Relaxed structures from a DFT study of interstitial H in amorphous InGaZnO4

They can include metastable forms and reference structures, such as a clean host or a free molecule. Learned potentials proposed many of the starting structures, and made any amorphous part.

A periodic cell (Ga24HIn24O96Zn24, charge -1), relaxed in r2SCAN:
169
Lattice="12.747 0 0 0 12.747 0 0 0 12.747" pbc="T T T"
In 8.749 1.74 0.11
O 6.83 2.911 0.05
O 3.684 7.043 0.113
O 9.838 3.495 0.235
O 10.572 6.915 0.191
In 7.051 10.132 0.161
O 8.27 12.217 0.246
O 6.701 5.702 0.335
Zn 5.083 2.046 0.479
O 5.931 8.337 0.57
Ga 10.08 11.446 0.578
O 11.195 0.201 0.655
O 9.05 9.569 0.666
In 3.332 11.63 0.653
In 0.303 3.587 0.945
O 1.484 12.582 1.154
O 1.086 5.673 1.27
Zn 3.861 8.727 1.289
O 12.239 10.393 1.287
O 3.95 0.809 1.481
Zn 6.789 4.171 1.732
Zn 6.959 7.103 1.672
Zn 3.465 4.066 1.827
H 0.567 8.145 1.811
Ga 10.431 6.971 2.001
Zn 10.115 3.962 2.053
Zn 12.37 12.271 2.15
O 8.227 1.686 2.164
O 5.155 3.207 2.179
O 11.671 2.785 2.335
O 1.873 2.97 2.263
Ga 2.185 1.132 2.351
O 7.027 10.339 2.362
O 3.875 10.464 2.42
O 9.662 11.433 2.503
In 7.812 12.443 2.459
O 11.231 5.475 2.61
O 8.6 7.236 2.62
In 8.977 9.371 2.846
O 8.326 4.38 2.901
O 3.403 7.788 2.939
Ga 12.454 9.494 2.93
In 1.419 6.929 2.957
O 10.927 8.458 2.968
Zn 5.098 1.554 3.244
O 6.198 6.169 3.258
Ga 5.473 10.648 3.32
O 0.592 0.855 3.436
O 3.108 5.176 3.444
O 5.935 12.452 3.587
Ga 4.446 6.473 3.716
O 12.031 11.1 3.858
O 3.25 1.5 3.986
Ga 11.964 2.17 4.048
In 8.419 2.537 4.116
Ga 8.008 5.887 4.13
O 1.13 8.958 4.099
Zn 2.968 9.679 4.162
In 2.336 3.465 4.503
O 8.393 0.269 4.567
In 10.12 11.721 4.608
In 11.424 5.292 4.667
O 5.079 9.554 4.723
O 6.452 2.035 4.847
O 10.279 3.339 4.76
O 0.51 6.348 4.78
O 8.964 9.859 4.855
Zn 0.44 12.295 4.865
O 0.298 3.452 4.999
O 9.647 6.375 4.992
O 2.375 11.524 5.035
O 11.252 0.799 5.079
Ga 6.672 0.21 5.394
Ga 3.23 0.357 5.436
O 7.584 4.548 5.495
O 4.426 6.953 5.481
O 3.957 3.597 5.841
Zn 5.866 3.607 5.83
O 7.346 7.267 5.851
Ga 5.732 8.245 5.868
In 0.593 8.004 6.045
O 4.876 12.634 6.041
In 9.476 8.197 6.063
O 11.513 8.943 6.153
O 2.233 1.317 6.647
Zn 9.635 3.871 6.607
Zn 3.736 5.535 6.556
O 10.152 11.708 6.738
O 11.447 4.939 6.826
O 2.232 9.115 6.759
O 0.171 12.059 6.798
Zn 1.847 10.946 6.862
Ga 0.221 3.841 6.975
O 1.938 4.561 7.02
Ga 7.324 5.724 7.056
Zn 11.728 10.55 7.11
O 7.149 12.239 7.11
In 10.915 0.892 7.232
O 5.626 4.994 7.345
O 9.292 2.124 7.486
O 12.55 2.162 7.589
O 5.534 8.88 7.571
Ga 8.627 11.343 7.707
In 3.19 2.84 7.816
O 8.424 9.503 7.811
Ga 1.01 0.64 8.036
O 8.654 4.787 8.038
O 10.139 7.247 7.97
In 5.228 12.339 8.054
O 3.427 6.826 8.22
O 0.341 7.199 8.226
In 3.614 8.926 8.326
O 4.795 1.639 8.384
Ga 11.592 6.014 8.431
O 2.162 11.934 8.51
O 7.039 6.821 8.767
O 0.132 4.511 8.943
Zn 10.001 9.005 8.912
In 1.817 5.723 9.027
O 11.664 10.007 9.015
O 11.974 0.349 9.216
In 5.116 5.959 9.152
O 4.586 10.72 9.218
O 1.804 1.881 9.328
O 3.47 4.353 9.318
In 6.858 8.896 9.289
O 9.405 11.74 9.325
In 8.744 2.811 9.383
In 8.931 6.322 9.572
Zn 0.26 8.636 9.609
O 2.136 9.355 9.837
O 6.738 3.267 9.935
Ga 5.633 1.848 10.014
In 12.622 2.624 9.998
O 6.149 0.075 10.067
O 10.661 3.137 10.14
Ga 11.272 11.572 10.054
O 10.95 6.021 10.227
Ga 2.026 11.216 10.19
O 8.876 8.302 10.395
O 5.009 7.883 10.5
Zn 8.12 12.207 10.708
O 6.932 10.408 10.77
O 8.615 1.315 10.87
Ga 5.174 11.416 10.861
O 8.631 4.817 10.975
O 1.729 6.585 11.006
Zn 2.531 1.338 11.092
Zn 3.864 3.943 11.116
O 5.377 5.255 11.083
O 0.428 11.422 11.135
O 3.234 12.191 11.22
Zn 3.011 8.3 11.303
O 4.364 2.074 11.372
Ga 10.473 4.404 11.486
O 12.37 8.447 11.452
Ga 6.971 4.33 11.602
O 10.502 10.832 11.589
Zn 12.291 6.505 11.823
O 0.79 1.98 11.895
In 10.269 8.715 11.922
O 12.291 4.551 12.02
Ga 5.42 6.883 12.141
Zn 0.106 0.22 12.38
Ga 2.253 5.886 12.638
Zn 0.565 9.848 12.55
O 2.942 4.196 12.717
O 2.563 9.66 12.723
O 5.284 11.257 12.678

A periodic cell (Ga24HIn24O96Zn24, charge -1), relaxed in HSE06:
169
Lattice="12.747 0 0 0 12.747 0 0 0 12.747" pbc="T T T"
O 6.799 2.931 0.037
In 8.667 1.768 0.106
O 3.68 7.031 0.103
O 9.8 3.479 0.243
O 10.563 6.967 0.198
In 7.025 10.123 0.154
O 8.248 12.255 0.247
O 6.684 5.705 0.329
Zn 5.044 2.065 0.472
O 5.929 8.332 0.566
O 9.029 9.609 0.648
Ga 10.024 11.502 0.553
In 3.344 11.623 0.65
O 11.234 0.157 0.674
In 0.306 3.587 0.959
O 1.521 12.602 1.131
O 1.153 5.606 1.304
Zn 3.849 8.71 1.291
O 12.398 10.358 1.356
O 3.972 0.792 1.5
Zn 6.766 4.178 1.728
Zn 6.958 7.097 1.671
Zn 3.44 4.08 1.838
H 0.536 8.035 1.835
Zn 10.113 3.969 2.049
Ga 10.427 6.991 2.003
Zn 12.406 12.224 2.143
O 8.182 1.683 2.162
O 5.137 3.209 2.172
Ga 2.2 1.127 2.349
O 11.679 2.802 2.34
O 1.874 2.952 2.256
O 7.026 10.351 2.352
O 3.889 10.457 2.421
O 9.653 11.443 2.491
In 7.807 12.442 2.466
O 11.204 5.489 2.617
O 8.598 7.261 2.611
In 8.98 9.389 2.829
O 8.306 4.381 2.902
O 3.39 7.764 2.94
In 1.413 6.9 2.97
O 10.919 8.481 2.956
Ga 12.461 9.488 2.988
Zn 5.099 1.556 3.241
O 6.196 6.185 3.271
Ga 5.482 10.644 3.327
O 0.602 0.837 3.423
O 3.118 5.16 3.485
O 5.947 12.445 3.601
Ga 4.443 6.473 3.734
O 12.01 11.094 3.892
O 3.252 1.505 3.995
Ga 11.992 2.162 4.032
In 8.418 2.538 4.097
Ga 8.001 5.883 4.13
O 1.136 8.955 4.125
Zn 2.967 9.686 4.14
In 2.355 3.454 4.525
O 8.398 0.275 4.557
In 10.114 11.732 4.6
In 11.401 5.295 4.666
O 5.092 9.548 4.725
O 10.258 3.349 4.754
O 0.479 6.356 4.784
O 8.983 9.859 4.838
O 6.471 2.043 4.85
Zn 0.442 12.292 4.861
O 0.319 3.434 4.994
O 9.636 6.388 4.98
O 2.388 11.53 5.039
O 11.25 0.813 5.065
Ga 6.68 0.22 5.391
Ga 3.241 0.36 5.44
O 7.58 4.568 5.508
O 4.429 6.953 5.493
Zn 5.876 3.609 5.849
O 3.965 3.59 5.869
O 7.349 7.283 5.875
Ga 5.732 8.245 5.881
In 9.48 8.201 6.046
O 4.886 12.649 6.046
In 0.587 7.997 6.055
O 11.514 8.932 6.17
Zn 9.619 3.874 6.606
Zn 3.742 5.533 6.577
O 2.246 1.312 6.653
O 10.148 11.729 6.729
O 11.452 4.93 6.816
O 2.197 9.111 6.8
O 0.169 12.06 6.788
Zn 1.849 10.95 6.854
Ga 0.224 3.837 6.966
O 1.937 4.55 7.019
Ga 7.33 5.739 7.068
Zn 11.713 10.56 7.102
O 7.156 12.246 7.105
In 10.924 0.901 7.207
O 5.633 5.021 7.362
O 9.316 2.129 7.505
O 12.554 2.156 7.578
O 5.524 8.859 7.591
Ga 8.633 11.351 7.704
In 3.188 2.834 7.825
O 8.426 9.516 7.807
Ga 1.011 0.632 8.024
O 8.652 4.794 8.046
O 10.134 7.234 7.956
In 5.245 12.355 8.048
O 3.413 6.83 8.241
O 0.337 7.183 8.231
In 3.606 8.926 8.327
O 4.797 1.64 8.391
Ga 11.592 6.004 8.42
O 2.137 11.925 8.511
O 7.053 6.83 8.791
O 0.134 4.495 8.937
Zn 10.007 8.989 8.892
In 1.81 5.711 9.031
O 11.659 10.011 9.007
In 5.116 5.995 9.149
O 11.968 0.347 9.203
O 4.576 10.746 9.19
O 1.8 1.874 9.311
O 3.465 4.358 9.305
In 6.879 8.895 9.278
O 9.401 11.739 9.326
In 8.76 2.804 9.388
In 8.944 6.321 9.577
Zn 0.263 8.642 9.601
O 2.145 9.354 9.841
O 6.763 3.251 9.938
Ga 5.643 1.846 10.013
In 12.614 2.595 9.965
Ga 11.269 11.571 10.044
O 6.15 0.071 10.064
O 10.667 3.119 10.158
O 10.953 6 10.21
Ga 2.026 11.213 10.188
O 8.904 8.301 10.39
O 5.002 7.878 10.505
Zn 8.109 12.22 10.691
O 6.916 10.39 10.761
Ga 5.166 11.41 10.841
O 8.609 1.324 10.876
O 8.64 4.827 10.984
O 1.712 6.563 11.012
Zn 2.527 1.337 11.074
Zn 3.893 3.952 11.096
O 5.399 5.266 11.056
O 0.434 11.419 11.13
O 3.234 12.185 11.214
Zn 3.016 8.289 11.3
O 4.363 2.074 11.354
O 12.357 8.46 11.441
Ga 10.467 4.374 11.502
Ga 6.976 4.341 11.588
O 10.512 10.852 11.598
Zn 12.252 6.517 11.802
O 0.775 1.986 11.863
In 10.262 8.748 11.924
O 12.248 4.576 12.085
Ga 5.414 6.882 12.138
Zn 0.122 0.219 12.378
Zn 0.586 9.837 12.541
Ga 2.254 5.866 12.633
O 2.987 4.198 12.705
O 2.591 9.656 12.719
O 5.28 11.253 12.655

A periodic cell (Ga24HIn24O96Zn24, charge +1), relaxed in r2SCAN:
169
Lattice="12.747 0 0 0 12.747 0 0 0 12.747" pbc="T T T"
O 2.518 4.333 0.036
In 8.42 1.694 0.086
O 6.736 2.973 0.072
In 7.041 10.167 0.159
O 9.957 3.212 0.254
O 6.792 5.752 0.306
O 10.393 6.953 0.29
O 8.218 12.256 0.272
H 10.682 2.582 0.433
O 3.845 6.895 0.385
Zn 5.029 2.065 0.498
O 5.972 8.373 0.587
Ga 10.004 11.528 0.554
O 11.278 0.144 0.667
O 9.046 9.641 0.678
In 3.35 11.607 0.655
In 0.445 3.313 0.755
O 0.976 6.672 1.134
O 1.539 12.631 1.1
Zn 3.906 8.702 1.312
O 12.56 10.308 1.397
O 3.993 0.798 1.517
Zn 6.98 7.147 1.682
Zn 3.424 4.112 1.776
Zn 6.701 4.305 1.802
Ga 10.336 6.969 2.111
Zn 12.453 12.219 2.132
O 8.086 1.701 2.171
O 11.71 2.768 2.238
O 5.087 3.275 2.171
Zn 10.155 3.973 2.154
O 1.883 2.966 2.257
Ga 2.23 1.117 2.368
O 7.022 10.37 2.374
O 3.878 10.455 2.42
O 9.67 11.483 2.506
In 7.785 12.447 2.518
O 11.267 5.508 2.622
O 8.55 7.288 2.726
O 8.346 4.412 2.875
O 10.927 8.489 2.944
In 8.966 9.429 2.853
O 3.444 7.839 3.031
In 1.526 6.88 3.116
Ga 12.393 9.564 3.063
O 6.195 6.071 3.204
Zn 5.11 1.59 3.251
Ga 5.465 10.651 3.343
O 0.607 0.848 3.405
O 3.032 5.219 3.401
O 5.916 12.453 3.636
Ga 4.473 6.456 3.701
O 1.096 8.827 3.946
O 12.01 11.143 3.922
O 3.259 1.509 3.99
Ga 11.963 2.167 3.991
In 8.371 2.563 4.115
Ga 8.014 5.894 4.184
Zn 2.969 9.642 4.168
In 2.329 3.451 4.517
O 8.385 0.308 4.595
In 10.103 11.761 4.625
O 10.285 3.326 4.669
In 11.441 5.267 4.688
O 5.113 9.549 4.745
O 6.417 2.047 4.856
O 0.534 6.296 4.87
O 8.982 9.87 4.87
Zn 0.422 12.364 4.892
O 0.282 3.446 4.973
O 9.686 6.377 4.985
O 2.362 11.504 4.991
O 11.283 0.814 5.084
Ga 6.651 0.215 5.422
Ga 3.234 0.331 5.413
O 7.636 4.513 5.527
O 4.489 6.902 5.468
O 3.952 3.645 5.819
O 7.363 7.209 5.849
Zn 5.869 3.589 5.889
Ga 5.762 8.225 5.861
In 0.567 7.94 6.13
In 9.488 8.191 6.071
O 11.536 8.946 6.126
O 4.859 12.635 6.07
O 2.227 1.333 6.59
Zn 9.605 3.87 6.59
Zn 3.749 5.541 6.576
O 2.263 9.077 6.604
O 10.158 11.7 6.749
O 11.421 4.898 6.84
Zn 1.853 10.907 6.813
O 0.182 12.024 6.808
Ga 0.209 3.827 6.974
O 1.92 4.537 7.033
Ga 7.319 5.705 7.116
Zn 11.719 10.527 7.144
O 7.138 12.245 7.135
In 10.898 0.883 7.232
O 5.634 4.95 7.385
O 9.313 2.149 7.511
O 12.557 2.133 7.576
O 5.545 8.824 7.572
Ga 8.614 11.315 7.69
In 3.171 2.857 7.807
O 8.416 9.477 7.809
Ga 1.06 0.605 7.96
O 10.124 7.221 7.977
O 8.654 4.771 8.092
In 5.199 12.365 8.082
O 3.436 6.798 8.205
In 3.602 8.906 8.232
O 0.32 7.175 8.259
O 4.779 1.684 8.381
O 2.238 11.919 8.437
Ga 11.565 5.978 8.457
O 7.009 6.781 8.831
Zn 9.987 8.969 8.919
O 0.118 4.481 8.971
O 11.659 9.956 9.046
In 1.803 5.717 9.052
O 11.964 0.321 9.218
In 5.08 5.897 9.209
O 4.613 10.686 9.21
O 1.807 1.819 9.29
In 6.838 8.89 9.304
O 9.399 11.718 9.312
In 8.739 2.845 9.406
O 3.425 4.328 9.375
In 8.907 6.303 9.632
Zn 0.251 8.56 9.719
O 2.128 9.355 9.736
In 12.583 2.485 9.861
Ga 5.558 1.933 10.032
O 6.714 3.322 9.961
Ga 11.245 11.541 10.043
O 6.071 0.142 10.095
Ga 2.046 11.197 10.118
O 10.681 3.078 10.219
O 10.912 5.989 10.233
O 8.853 8.296 10.414
O 5.04 7.873 10.559
Zn 8.052 12.222 10.6
O 8.546 1.315 10.846
O 6.934 10.447 10.756
O 2.014 6.722 10.935
Ga 5.156 11.426 10.854
Zn 2.538 1.289 11.03
O 8.679 4.742 11.077
O 0.469 11.352 11.104
Zn 3.649 4.029 11.247
O 5.266 5.225 11.178
Zn 3.166 8.39 11.186
O 3.23 12.171 11.191
O 4.274 2.176 11.406
Ga 10.577 4.476 11.411
Ga 6.929 4.37 11.608
O 12.35 8.386 11.559
O 10.528 10.847 11.619
O 0.744 1.934 11.832
In 10.235 8.737 11.937
Ga 5.446 6.886 12.191
Zn 0.144 0.107 12.333
O 12.214 4.675 12.297
Zn 12.258 6.622 12.486
Zn 0.656 9.781 12.534
Ga 2.242 6.164 12.663
O 2.665 9.592 12.673
O 5.289 11.294 12.67

A periodic cell (Ga24HIn24O96Zn24, charge +1), relaxed in HSE06:
169
Lattice="12.747 0 0 0 12.747 0 0 0 12.747" pbc="T T T"
O 2.548 4.34 0.034
In 8.412 1.696 0.086
O 6.741 2.972 0.066
In 7.032 10.166 0.155
O 9.951 3.196 0.264
O 6.768 5.746 0.307
O 3.823 6.952 0.295
O 10.393 6.984 0.309
O 8.216 12.266 0.28
Zn 5.022 2.064 0.493
H 10.673 2.572 0.451
Ga 9.993 11.535 0.547
O 5.984 8.369 0.577
O 11.284 0.124 0.674
In 0.437 3.303 0.746
O 9.036 9.657 0.669
In 3.358 11.61 0.65
O 1.557 12.637 1.093
O 0.991 6.65 1.151
Zn 3.907 8.709 1.301
O 12.597 10.302 1.423
O 4 0.789 1.529
Zn 6.975 7.133 1.683
Zn 3.406 4.103 1.796
Zn 6.697 4.295 1.796
Ga 10.323 6.981 2.126
Zn 12.466 12.204 2.13
O 8.077 1.692 2.167
O 11.715 2.771 2.234
O 1.869 2.957 2.239
O 5.079 3.268 2.156
Zn 10.157 3.978 2.151
Ga 2.232 1.119 2.365
O 7.025 10.377 2.369
O 3.896 10.458 2.419
O 9.664 11.481 2.506
In 7.791 12.444 2.518
O 11.24 5.518 2.639
O 8.542 7.303 2.728
In 8.965 9.438 2.846
O 8.334 4.406 2.883
O 10.921 8.504 2.937
O 3.446 7.815 3.005
In 1.531 6.879 3.125
Ga 12.393 9.562 3.076
O 6.19 6.073 3.216
Zn 5.106 1.588 3.252
Ga 5.478 10.648 3.348
O 0.611 0.841 3.398
O 3.027 5.211 3.425
O 5.931 12.447 3.642
Ga 4.47 6.454 3.714
O 1.106 8.824 3.942
O 12.002 11.137 3.932
O 3.251 1.522 3.996
Ga 11.977 2.166 3.98
In 8.379 2.555 4.095
Zn 2.964 9.663 4.13
Ga 8.007 5.889 4.188
In 2.336 3.451 4.543
O 8.392 0.31 4.585
In 10.102 11.762 4.619
O 10.274 3.328 4.663
In 11.426 5.269 4.691
O 5.121 9.54 4.742
O 6.437 2.054 4.851
O 0.508 6.317 4.861
O 9.002 9.865 4.86
Zn 0.42 12.361 4.887
O 0.293 3.439 4.968
O 9.678 6.384 4.979
O 2.374 11.514 4.999
O 11.28 0.82 5.07
Ga 6.66 0.225 5.414
Ga 3.24 0.342 5.419
O 7.636 4.526 5.542
O 4.482 6.905 5.472
O 3.957 3.639 5.838
Zn 5.877 3.593 5.896
O 7.358 7.216 5.862
Ga 5.755 8.223 5.872
In 0.561 7.934 6.144
In 9.495 8.19 6.059
O 11.538 8.936 6.142
O 4.869 12.663 6.073
O 2.236 1.327 6.606
Zn 9.591 3.869 6.593
Zn 3.76 5.539 6.593
O 2.228 9.075 6.654
O 10.153 11.713 6.739
O 11.423 4.891 6.831
Zn 1.854 10.916 6.811
O 0.177 12.027 6.799
Ga 0.208 3.821 6.974
O 1.919 4.52 7.026
Ga 7.325 5.714 7.125
Zn 11.708 10.534 7.143
O 7.144 12.248 7.123
In 10.905 0.886 7.211
O 5.639 4.97 7.398
O 9.336 2.15 7.53
O 12.555 2.126 7.569
O 5.531 8.809 7.588
Ga 8.617 11.317 7.683
In 3.165 2.852 7.82
O 8.413 9.484 7.807
Ga 1.052 0.598 7.963
O 10.12 7.212 7.964
O 8.65 4.77 8.103
In 5.222 12.381 8.075
O 3.426 6.798 8.219
In 3.594 8.904 8.245
O 0.316 7.161 8.261
O 4.77 1.682 8.399
Ga 11.563 5.971 8.446
O 2.2 11.909 8.451
O 7.022 6.786 8.84
Zn 9.986 8.955 8.907
O 0.12 4.47 8.959
O 11.654 9.953 9.044
In 1.796 5.708 9.052
O 11.956 0.318 9.209
In 5.082 5.926 9.203
O 4.603 10.718 9.184
O 1.794 1.82 9.287
In 6.851 8.883 9.296
O 9.394 11.714 9.305
In 8.757 2.827 9.416
O 3.42 4.335 9.366
In 8.915 6.297 9.631
Zn 0.255 8.556 9.727
In 12.577 2.474 9.848
O 2.142 9.35 9.755
Ga 5.567 1.929 10.036
O 6.744 3.296 9.971
Ga 11.237 11.536 10.033
O 6.078 0.14 10.092
Ga 2.046 11.192 10.129
O 10.689 3.069 10.232
O 10.909 5.968 10.214
O 8.876 8.285 10.412
O 5.05 7.873 10.543
Zn 8.054 12.222 10.595
O 6.925 10.431 10.748
Ga 5.156 11.422 10.836
O 8.559 1.312 10.858
O 1.976 6.704 10.931
Zn 2.54 1.291 11.019
O 8.687 4.758 11.091
O 5.294 5.232 11.149
O 0.469 11.355 11.105
Zn 3.675 4.042 11.236
Zn 3.159 8.365 11.208
O 3.231 12.173 11.188
O 4.28 2.182 11.4
Ga 10.583 4.473 11.407
Ga 6.941 4.366 11.602
O 12.338 8.392 11.567
O 10.523 10.852 11.615
O 0.734 1.942 11.825
In 10.231 8.747 11.941
Ga 5.458 6.894 12.172
Zn 0.147 0.11 12.336
O 12.196 4.679 12.325
Zn 12.25 6.634 12.52
Zn 0.654 9.791 12.536
Ga 2.233 6.152 12.655
O 2.667 9.616 12.675
O 5.285 11.283 12.65

A periodic cell (Ga24HIn24O96Zn24, charge +1), relaxed in r2SCAN:
169
Lattice="12.747 0 0 0 12.747 0 0 0 12.747" pbc="T T T"
Ga 2.09 6.064 0.001
In 8.629 1.771 0.088
O 6.782 2.93 0.072
O 2.561 4.285 0.053
O 9.852 3.426 0.232
O 3.679 6.985 0.228
O 10.466 6.953 0.18
In 7.025 10.14 0.172
O 6.726 5.724 0.334
O 8.242 12.296 0.274
Zn 5.078 2.033 0.499
O 5.916 8.344 0.598
Ga 9.999 11.541 0.567
O 11.296 0.121 0.708
In 0.352 3.223 0.746
O 9.042 9.635 0.678
In 3.344 11.614 0.669
O 1.532 12.632 1.122
O 0.868 6.372 1.339
Zn 3.905 8.722 1.309
O 12.58 10.285 1.422
O 3.993 0.802 1.523
Zn 6.958 7.119 1.679
Zn 3.427 4.052 1.798
Zn 6.778 4.218 1.771
Zn 10.104 3.865 2.045
H 12.134 5.646 2
Ga 10.313 7.067 1.964
O 8.202 1.738 2.188
O 5.12 3.261 2.18
Zn 12.468 12.194 2.155
O 11.73 2.857 2.335
O 1.854 2.959 2.26
Ga 2.228 1.122 2.377
O 7.026 10.377 2.368
O 3.881 10.464 2.444
O 11.296 5.569 2.533
O 9.663 11.478 2.516
In 7.796 12.489 2.489
O 8.574 7.298 2.65
O 8.389 4.42 2.89
O 10.938 8.481 2.931
In 8.959 9.44 2.864
O 3.528 7.808 3.013
Ga 12.416 9.542 3.085
O 6.251 6.088 3.248
In 1.631 6.878 3.18
Zn 5.111 1.591 3.263
Ga 5.48 10.662 3.346
O 0.608 0.845 3.431
O 3.098 5.189 3.444
O 5.936 12.467 3.625
Ga 4.531 6.43 3.742
O 12.015 11.121 3.946
O 3.26 1.506 4.003
Ga 11.986 2.165 4.033
O 1.145 8.827 3.965
In 8.402 2.569 4.147
Ga 8.03 5.878 4.172
Zn 2.995 9.679 4.18
In 2.344 3.439 4.542
O 8.389 0.312 4.597
In 10.101 11.768 4.627
O 10.306 3.359 4.722
In 11.449 5.244 4.713
O 5.127 9.559 4.753
O 6.433 2.053 4.865
O 0.513 6.302 4.864
O 9.717 6.389 4.912
O 8.992 9.864 4.877
Zn 0.43 12.352 4.907
O 0.296 3.459 5.002
O 2.369 11.499 5.021
O 11.271 0.82 5.097
Ga 6.66 0.221 5.423
Ga 3.234 0.333 5.434
O 7.64 4.522 5.529
O 4.499 6.909 5.499
O 3.96 3.627 5.854
Zn 5.878 3.587 5.901
O 7.388 7.224 5.858
Ga 5.776 8.239 5.878
In 9.498 8.181 6.065
O 11.543 8.932 6.119
O 4.868 12.636 6.068
In 0.579 7.931 6.155
O 2.221 1.327 6.61
Zn 9.617 3.867 6.618
Zn 3.753 5.536 6.602
O 2.259 9.069 6.669
Zn 1.855 10.902 6.845
O 10.15 11.709 6.752
O 0.183 12.027 6.815
O 11.431 4.912 6.859
Ga 0.218 3.832 7.004
O 1.929 4.546 7.05
Ga 7.323 5.715 7.115
Zn 11.713 10.534 7.107
O 7.138 12.242 7.134
In 10.885 0.893 7.246
O 5.641 4.955 7.391
O 9.281 2.142 7.502
O 12.548 2.137 7.585
O 5.549 8.84 7.585
Ga 8.609 11.316 7.696
In 3.168 2.848 7.832
O 8.418 9.475 7.798
Ga 1.043 0.606 7.986
O 10.141 7.218 7.985
O 8.663 4.789 8.08
In 5.207 12.351 8.084
O 3.43 6.787 8.244
O 0.326 7.177 8.265
In 3.619 8.891 8.292
O 4.76 1.654 8.405
Ga 11.577 5.975 8.476
O 2.213 11.913 8.468
O 7.013 6.79 8.826
Zn 9.989 8.982 8.902
O 0.118 4.484 8.975
O 11.646 9.99 9.015
In 1.802 5.709 9.085
O 11.946 0.335 9.223
In 5.098 5.886 9.222
O 4.599 10.691 9.223
O 1.788 1.829 9.305
In 6.848 8.887 9.309
O 9.375 11.709 9.328
In 8.711 2.854 9.398
O 3.421 4.325 9.396
In 8.922 6.317 9.628
Zn 0.255 8.636 9.647
O 2.144 9.329 9.79
In 12.559 2.504 9.892
Ga 5.558 1.903 10.048
O 6.686 3.307 9.951
Ga 11.22 11.559 10.032
O 6.086 0.119 10.104
Ga 2.062 11.183 10.149
O 10.655 3.128 10.166
O 10.945 5.994 10.276
O 8.861 8.312 10.397
O 4.989 7.842 10.551
Zn 8.053 12.244 10.645
O 8.571 1.331 10.845
O 6.924 10.424 10.778
Ga 5.157 11.415 10.87
Zn 2.535 1.286 11.035
O 8.617 4.78 11.002
O 1.725 6.654 11.029
O 0.468 11.351 11.104
O 5.26 5.206 11.186
O 3.238 12.171 11.21
Zn 3.661 4.003 11.262
Zn 3.071 8.295 11.277
O 4.281 2.148 11.42
Ga 10.488 4.383 11.515
O 12.331 8.463 11.478
Ga 6.924 4.343 11.614
O 10.524 10.88 11.623
O 0.734 1.898 11.83
Zn 12.219 6.548 11.88
In 10.235 8.779 11.915
O 12.256 4.628 12.228
Ga 5.384 6.86 12.194
Zn 0.13 0.084 12.343
Zn 0.635 9.8 12.528
O 2.632 9.622 12.707
O 5.286 11.279 12.689
